Relaxed structures from a DFT study of these cases:
- H2 adsorbed on bare Ir(111)
- the reaction H2 → H* + H* on bare Ir(111)

They can include metastable forms and reference structures, such as a clean host or a free molecule. Learned potentials proposed many of the starting structures, and made any amorphous part.

A slab (H2Ir64), relaxed in r2SCAN+rVV10 with the first 32 atoms held:
66
Lattice="10.8437 0 0 -5.4218 9.3909 0 0 0 22.5" pbc="T T F"
Ir 0 1.565 6
Ir 2.711 1.565 6
Ir 5.422 1.565 6
Ir 8.133 1.565 6
Ir -1.356 3.913 6
Ir 1.356 3.913 6
Ir 4.066 3.913 6
Ir 6.777 3.913 6
Ir -2.711 6.261 6
Ir 0 6.261 6
Ir 2.711 6.261 6
Ir 5.422 6.261 6
Ir -4.066 8.608 6
Ir -1.356 8.608 6
Ir 1.356 8.608 6
Ir 4.066 8.608 6
Ir 1.356 0.783 8.214
Ir 4.066 0.783 8.214
Ir 6.777 0.783 8.214
Ir 9.488 0.783 8.214
Ir 0 3.13 8.214
Ir 2.711 3.13 8.214
Ir 5.422 3.13 8.214
Ir 8.133 3.13 8.214
Ir -1.356 5.478 8.214
Ir 1.356 5.478 8.214
Ir 4.066 5.478 8.214
Ir 6.777 5.478 8.214
Ir -2.711 7.826 8.214
Ir 0 7.826 8.214
Ir 2.711 7.826 8.214
Ir 5.422 7.826 8.214
Ir 2.708 0.001 10.394
Ir 5.419 0.001 10.394
Ir 8.13 0.002 10.393
Ir 10.841 0.002 10.393
Ir 1.353 2.349 10.393
Ir 4.064 2.349 10.393
Ir 6.775 2.349 10.393
Ir 9.485 2.349 10.394
Ir -0.002 4.697 10.394
Ir 2.709 4.697 10.394
Ir 5.419 4.697 10.394
Ir 8.13 4.697 10.394
Ir -1.357 7.044 10.394
Ir 1.353 7.045 10.394
Ir 4.064 7.045 10.393
Ir 6.775 7.045 10.392
Ir 0.001 1.565 12.569
Ir 2.712 1.564 12.57
Ir 5.422 1.565 12.569
Ir 8.133 1.564 12.569
Ir -1.356 3.912 12.569
Ir 1.357 3.912 12.569
Ir 4.067 3.914 12.571
Ir 6.778 3.912 12.57
Ir -2.711 6.261 12.569
Ir 0.001 6.26 12.574
Ir 2.712 6.26 12.569
Ir 5.423 6.26 12.569
Ir -4.066 8.608 12.57
Ir -1.354 8.608 12.569
Ir 1.356 8.609 12.569
Ir 4.067 8.607 12.57
H -0.009 6.224 15.38
H -0.006 6.239 16.127

A slab (H2Ir64), relaxed in r2SCAN+rVV10 with the first 32 atoms held:
66
Lattice="10.8437 0 0 -5.4218 9.3909 0 0 0 22.5" pbc="T T F"
Ir 0 1.565 6
Ir 2.711 1.565 6
Ir 5.422 1.565 6
Ir 8.133 1.565 6
Ir -1.356 3.913 6
Ir 1.356 3.913 6
Ir 4.066 3.913 6
Ir 6.777 3.913 6
Ir -2.711 6.261 6
Ir 0 6.261 6
Ir 2.711 6.261 6
Ir 5.422 6.261 6
Ir -4.066 8.608 6
Ir -1.356 8.608 6
Ir 1.356 8.608 6
Ir 4.066 8.608 6
Ir 1.356 0.783 8.214
Ir 4.066 0.783 8.214
Ir 6.777 0.783 8.214
Ir 9.488 0.783 8.214
Ir 0 3.13 8.214
Ir 2.711 3.13 8.214
Ir 5.422 3.13 8.214
Ir 8.133 3.13 8.214
Ir -1.356 5.478 8.214
Ir 1.356 5.478 8.214
Ir 4.066 5.478 8.214
Ir 6.777 5.478 8.214
Ir -2.711 7.826 8.214
Ir 0 7.826 8.214
Ir 2.711 7.826 8.214
Ir 5.422 7.826 8.214
Ir 8.12 -0.001 10.406
Ir 10.83 0 10.392
Ir 1.349 2.348 10.388
Ir 4.071 2.342 10.395
Ir 6.776 2.34 10.394
Ir 9.479 2.341 10.389
Ir -0.004 4.703 10.397
Ir 2.703 4.702 10.392
Ir 5.419 4.695 10.389
Ir 8.128 4.694 10.39
Ir -1.354 7.048 10.39
Ir 4.056 7.048 10.392
Ir 6.774 7.043 10.387
Ir 1.354 7.06 10.406
Ir -2.707 9.388 10.392
Ir 0.01 9.387 10.404
Ir 0.006 1.564 12.565
Ir 2.702 1.565 12.567
Ir 5.39 1.586 12.564
Ir 8.142 1.585 12.602
Ir -1.365 3.899 12.563
Ir 1.352 3.905 12.567
Ir 4.06 3.91 12.565
Ir 6.773 3.923 12.568
Ir -0.016 6.24 12.565
Ir 2.723 6.239 12.567
Ir -2.715 6.256 12.566
Ir 5.424 6.255 12.565
Ir -4.068 8.605 12.565
Ir -1.381 8.605 12.565
Ir 4.096 8.59 12.565
Ir 1.341 8.571 12.742
H 7.359 0.439 13.775
H 1.114 8.103 14.237

A slab (H2Ir64), relaxed in r2SCAN+rVV10 with the first 32 atoms held:
66
Lattice="10.8437 0 0 -5.4218 9.3909 0 0 0 22.5" pbc="T T F"
Ir 0 1.565 6
Ir 2.711 1.565 6
Ir 5.422 1.565 6
Ir 8.133 1.565 6
Ir -1.356 3.913 6
Ir 1.356 3.913 6
Ir 4.066 3.913 6
Ir 6.777 3.913 6
Ir -2.711 6.261 6
Ir 0 6.261 6
Ir 2.711 6.261 6
Ir 5.422 6.261 6
Ir -4.066 8.608 6
Ir -1.356 8.608 6
Ir 1.356 8.608 6
Ir 4.066 8.608 6
Ir 1.356 0.783 8.214
Ir 4.066 0.783 8.214
Ir 6.777 0.783 8.214
Ir 9.488 0.783 8.214
Ir 0 3.13 8.214
Ir 2.711 3.13 8.214
Ir 5.422 3.13 8.214
Ir 8.133 3.13 8.214
Ir -1.356 5.478 8.214
Ir 1.356 5.478 8.214
Ir 4.066 5.478 8.214
Ir 6.777 5.478 8.214
Ir -2.711 7.826 8.214
Ir 0 7.826 8.214
Ir 2.711 7.826 8.214
Ir 5.422 7.826 8.214
Ir -0.002 0.003 10.394
Ir 2.708 0.001 10.394
Ir 5.419 0.001 10.394
Ir 8.13 0.002 10.393
Ir 1.353 2.349 10.394
Ir 4.064 2.349 10.393
Ir 6.774 2.35 10.393
Ir 9.485 2.35 10.395
Ir -0.002 4.696 10.393
Ir 2.71 4.698 10.393
Ir 5.419 4.697 10.394
Ir 8.129 4.698 10.393
Ir -1.357 7.044 10.393
Ir 1.353 7.045 10.393
Ir 4.065 7.045 10.393
Ir 6.775 7.045 10.393
Ir 0.001 1.565 12.572
Ir 2.712 1.564 12.569
Ir 5.422 1.565 12.569
Ir 8.132 1.563 12.57
Ir -1.355 3.913 12.57
Ir 1.357 3.914 12.569
Ir 4.067 3.914 12.57
Ir 6.779 3.912 12.569
Ir -2.71 6.26 12.569
Ir 0.001 6.259 12.569
Ir 2.712 6.261 12.569
Ir 5.423 6.261 12.569
Ir -4.065 8.608 12.57
Ir -1.355 8.607 12.57
Ir 1.355 8.608 12.569
Ir 4.067 8.608 12.569
H -0.24 1.835 15.451
H 0.009 1.65 16.13

A slab (H2Ir64), relaxed in r2SCAN+rVV10 with the first 32 atoms held:
66
Lattice="10.8437 0 0 -5.4218 9.3909 0 0 0 22.5" pbc="T T F"
Ir 0 1.565 6
Ir 2.711 1.565 6
Ir 5.422 1.565 6
Ir 8.133 1.565 6
Ir -1.356 3.913 6
Ir 1.356 3.913 6
Ir 4.066 3.913 6
Ir 6.777 3.913 6
Ir -2.711 6.261 6
Ir 0 6.261 6
Ir 2.711 6.261 6
Ir 5.422 6.261 6
Ir -4.066 8.608 6
Ir -1.356 8.608 6
Ir 1.356 8.608 6
Ir 4.066 8.608 6
Ir 1.356 0.783 8.214
Ir 4.066 0.783 8.214
Ir 6.777 0.783 8.214
Ir 9.488 0.783 8.214
Ir 0 3.13 8.214
Ir 2.711 3.13 8.214
Ir 5.422 3.13 8.214
Ir 8.133 3.13 8.214
Ir -1.356 5.478 8.214
Ir 1.356 5.478 8.214
Ir 4.066 5.478 8.214
Ir 6.777 5.478 8.214
Ir -2.711 7.826 8.214
Ir 0 7.826 8.214
Ir 2.711 7.826 8.214
Ir 5.422 7.826 8.214
Ir 10.832 0 10.392
Ir 1.354 2.347 10.387
Ir 4.071 2.342 10.391
Ir 6.774 2.34 10.397
Ir 9.479 2.343 10.391
Ir -0.001 4.702 10.395
Ir 2.707 4.702 10.394
Ir 5.42 4.694 10.389
Ir 8.128 4.694 10.39
Ir -1.354 7.047 10.391
Ir 4.058 7.048 10.391
Ir 6.774 7.044 10.387
Ir 1.353 7.058 10.403
Ir -2.706 9.389 10.393
Ir 0.008 9.389 10.406
Ir 2.698 9.389 10.405
Ir 0.005 1.563 12.565
Ir 2.707 1.563 12.566
Ir 5.392 1.586 12.586
Ir 8.163 1.587 12.591
Ir -1.358 3.905 12.564
Ir 1.357 3.903 12.566
Ir 4.067 3.907 12.566
Ir 6.778 3.929 12.568
Ir -0.015 6.237 12.565
Ir 2.724 6.24 12.566
Ir -2.714 6.257 12.566
Ir 5.424 6.256 12.565
Ir -4.068 8.607 12.565
Ir -1.382 8.596 12.565
Ir 4.092 8.596 12.567
Ir 1.353 8.555 12.716
H 6.799 0.727 13.614
H 1.322 8.124 14.238

A slab (H2Ir64), relaxed in r2SCAN+rVV10 with the first 32 atoms held:
66
Lattice="10.8437 0 0 -5.4218 9.3909 0 0 0 22.5" pbc="T T F"
Ir 0 1.565 6
Ir 2.711 1.565 6
Ir 5.422 1.565 6
Ir 8.133 1.565 6
Ir -1.356 3.913 6
Ir 1.356 3.913 6
Ir 4.066 3.913 6
Ir 6.777 3.913 6
Ir -2.711 6.261 6
Ir 0 6.261 6
Ir 2.711 6.261 6
Ir 5.422 6.261 6
Ir -4.066 8.608 6
Ir -1.356 8.608 6
Ir 1.356 8.608 6
Ir 4.066 8.608 6
Ir 1.356 0.783 8.214
Ir 4.066 0.783 8.214
Ir 6.777 0.783 8.214
Ir 9.488 0.783 8.214
Ir 0 3.13 8.214
Ir 2.711 3.13 8.214
Ir 5.422 3.13 8.214
Ir 8.133 3.13 8.214
Ir -1.356 5.478 8.214
Ir 1.356 5.478 8.214
Ir 4.066 5.478 8.214
Ir 6.777 5.478 8.214
Ir -2.711 7.826 8.214
Ir 0 7.826 8.214
Ir 2.711 7.826 8.214
Ir 5.422 7.826 8.214
Ir 2.708 0.002 10.393
Ir 5.419 0.001 10.393
Ir 8.131 0.001 10.393
Ir 10.841 0.001 10.393
Ir 1.353 2.349 10.393
Ir 4.064 2.349 10.393
Ir 6.775 2.349 10.393
Ir 9.486 2.349 10.393
Ir -0.002 4.697 10.393
Ir 2.708 4.697 10.393
Ir 5.419 4.697 10.393
Ir 8.13 4.697 10.393
Ir -1.357 7.045 10.393
Ir 1.353 7.045 10.393
Ir 4.064 7.045 10.393
Ir 6.775 7.045 10.393
Ir 0 1.565 12.569
Ir 2.711 1.565 12.569
Ir 5.422 1.565 12.57
Ir 8.133 1.565 12.569
Ir -1.355 3.912 12.569
Ir 1.356 3.912 12.569
Ir 4.067 3.912 12.569
Ir 6.778 3.913 12.569
Ir -2.711 6.26 12.569
Ir 0.001 6.26 12.571
Ir 2.712 6.26 12.569
Ir 5.422 6.26 12.569
Ir -4.066 8.608 12.569
Ir -1.355 8.609 12.569
Ir 1.356 8.609 12.569
Ir 4.067 8.608 12.569
H -0.103 6.24 15.509
H 0.014 6.221 16.245

A slab (H2Ir64), relaxed in r2SCAN+rVV10 with the first 32 atoms held:
66
Lattice="10.8437 0 0 -5.4218 9.3909 0 0 0 22.5" pbc="T T F"
Ir 0 1.565 6
Ir 2.711 1.565 6
Ir 5.422 1.565 6
Ir 8.133 1.565 6
Ir -1.356 3.913 6
Ir 1.356 3.913 6
Ir 4.066 3.913 6
Ir 6.777 3.913 6
Ir -2.711 6.261 6
Ir 0 6.261 6
Ir 2.711 6.261 6
Ir 5.422 6.261 6
Ir -4.066 8.608 6
Ir -1.356 8.608 6
Ir 1.356 8.608 6
Ir 4.066 8.608 6
Ir 1.356 0.783 8.214
Ir 4.066 0.783 8.214
Ir 6.777 0.783 8.214
Ir 9.488 0.783 8.214
Ir 0 3.13 8.214
Ir 2.711 3.13 8.214
Ir 5.422 3.13 8.214
Ir 8.133 3.13 8.214
Ir -1.356 5.478 8.214
Ir 1.356 5.478 8.214
Ir 4.066 5.478 8.214
Ir 6.777 5.478 8.214
Ir -2.711 7.826 8.214
Ir 0 7.826 8.214
Ir 2.711 7.826 8.214
Ir 5.422 7.826 8.214
Ir 2.708 0.001 10.394
Ir 5.42 0.001 10.393
Ir 8.131 0.002 10.393
Ir 10.841 0.002 10.394
Ir 1.353 2.349 10.394
Ir 4.064 2.349 10.393
Ir 6.775 2.349 10.393
Ir 9.486 2.349 10.394
Ir -0.002 4.696 10.393
Ir 2.709 4.697 10.393
Ir 5.419 4.697 10.393
Ir 8.13 4.697 10.393
Ir -1.358 7.044 10.393
Ir 1.353 7.045 10.393
Ir 4.064 7.044 10.393
Ir 6.775 7.044 10.393
Ir 0.001 1.565 12.572
Ir 2.712 1.564 12.569
Ir 5.422 1.565 12.569
Ir 8.133 1.564 12.569
Ir -1.355 3.913 12.569
Ir 1.356 3.913 12.569
Ir 4.067 3.913 12.569
Ir 6.778 3.912 12.569
Ir -2.71 6.261 12.569
Ir 0.001 6.26 12.569
Ir 2.712 6.261 12.569
Ir 5.422 6.26 12.568
Ir -4.065 8.607 12.569
Ir -1.354 8.608 12.569
Ir 1.356 8.608 12.569
Ir 4.066 8.607 12.569
H -0.114 1.14 15.533
H 0.042 1.53 16.149

A slab (H2Ir64), relaxed in r2SCAN+rVV10 with the first 32 atoms held:
66
Lattice="10.8437 0 0 -5.4218 9.3909 0 0 0 22.5" pbc="T T F"
Ir 0 1.565 6
Ir 2.711 1.565 6
Ir 5.422 1.565 6
Ir 8.133 1.565 6
Ir -1.356 3.913 6
Ir 1.356 3.913 6
Ir 4.066 3.913 6
Ir 6.777 3.913 6
Ir -2.711 6.261 6
Ir 0 6.261 6
Ir 2.711 6.261 6
Ir 5.422 6.261 6
Ir -4.066 8.608 6
Ir -1.356 8.608 6
Ir 1.356 8.608 6
Ir 4.066 8.608 6
Ir 1.356 0.783 8.214
Ir 4.066 0.783 8.214
Ir 6.777 0.783 8.214
Ir 9.488 0.783 8.214
Ir 0 3.13 8.214
Ir 2.711 3.13 8.214
Ir 5.422 3.13 8.214
Ir 8.133 3.13 8.214
Ir -1.356 5.478 8.214
Ir 1.356 5.478 8.214
Ir 4.066 5.478 8.214
Ir 6.777 5.478 8.214
Ir -2.711 7.826 8.214
Ir 0 7.826 8.214
Ir 2.711 7.826 8.214
Ir 5.422 7.826 8.214
Ir 2.708 0.002 10.391
Ir 5.421 0.007 10.391
Ir 8.132 0.005 10.395
Ir 10.838 0.004 10.392
Ir 1.349 2.346 10.391
Ir 6.778 2.347 10.396
Ir 9.484 2.346 10.395
Ir 4.066 2.351 10.394
Ir -0.003 4.696 10.389
Ir 2.715 4.693 10.391
Ir 5.42 4.694 10.394
Ir 8.126 4.693 10.391
Ir -1.357 7.044 10.387
Ir 1.353 7.046 10.39
Ir 4.065 7.05 10.391
Ir 6.773 7.046 10.39
Ir 5.42 1.53 12.594
Ir 0.031 1.584 12.595
Ir 2.699 1.555 12.566
Ir 8.12 1.571 12.592
Ir -1.352 3.931 12.567
Ir 1.355 3.915 12.564
Ir 4.037 3.93 12.591
Ir 6.807 3.932 12.592
Ir -2.709 6.262 12.565
Ir 0.001 6.259 12.564
Ir 2.709 6.26 12.564
Ir 5.425 6.275 12.567
Ir -4.049 8.599 12.568
Ir -1.356 8.606 12.565
Ir 1.342 8.596 12.567
Ir 4.066 8.572 12.593
H 9.497 0.774 13.605
H 5.427 3.126 13.597

A slab (H2Ir64), relaxed in r2SCAN+rVV10 with the first 32 atoms held:
66
Lattice="10.8437 0 0 -5.4218 9.3909 0 0 0 22.5" pbc="T T F"
Ir 0 1.565 6
Ir 2.711 1.565 6
Ir 5.422 1.565 6
Ir 8.133 1.565 6
Ir -1.355 3.913 6
Ir 1.355 3.913 6
Ir 4.066 3.913 6
Ir 6.777 3.913 6
Ir -2.711 6.261 6
Ir 0 6.261 6
Ir 2.711 6.261 6
Ir 5.422 6.261 6
Ir -4.066 8.608 6
Ir -1.355 8.608 6
Ir 1.355 8.608 6
Ir 4.066 8.608 6
Ir 1.355 0.783 8.213
Ir 4.066 0.783 8.213
Ir 6.777 0.783 8.213
Ir 9.488 0.783 8.213
Ir 0 3.13 8.213
Ir 2.711 3.13 8.213
Ir 5.422 3.13 8.213
Ir 8.133 3.13 8.213
Ir -1.356 5.478 8.213
Ir 1.355 5.478 8.213
Ir 4.066 5.478 8.213
Ir 6.777 5.478 8.213
Ir -2.711 7.826 8.213
Ir 0 7.826 8.213
Ir 2.711 7.826 8.213
Ir 5.422 7.826 8.213
Ir 2.708 0.002 10.392
Ir 5.42 0.001 10.393
Ir 8.13 0.001 10.393
Ir 10.842 0.001 10.392
Ir 1.353 2.349 10.394
Ir 4.064 2.349 10.393
Ir 6.775 2.349 10.393
Ir 9.486 2.349 10.393
Ir -0.002 4.697 10.393
Ir 2.708 4.697 10.394
Ir 5.42 4.697 10.392
Ir 8.13 4.697 10.393
Ir -1.358 7.045 10.392
Ir 1.353 7.044 10.393
Ir 4.064 7.044 10.392
Ir 6.775 7.044 10.393
Ir 0 1.564 12.568
Ir 2.712 1.564 12.569
Ir 5.423 1.565 12.569
Ir 8.133 1.565 12.569
Ir -1.355 3.912 12.569
Ir 1.356 3.912 12.571
Ir 4.068 3.912 12.569
Ir 6.778 3.913 12.569
Ir -2.71 6.26 12.569
Ir 0 6.261 12.569
Ir 2.712 6.261 12.569
Ir 5.422 6.26 12.569
Ir -4.066 8.608 12.569
Ir -1.355 8.608 12.569
Ir 1.356 8.608 12.569
Ir 4.067 8.608 12.569
H 1.647 4.244 15.561
H 1.306 3.813 16.064
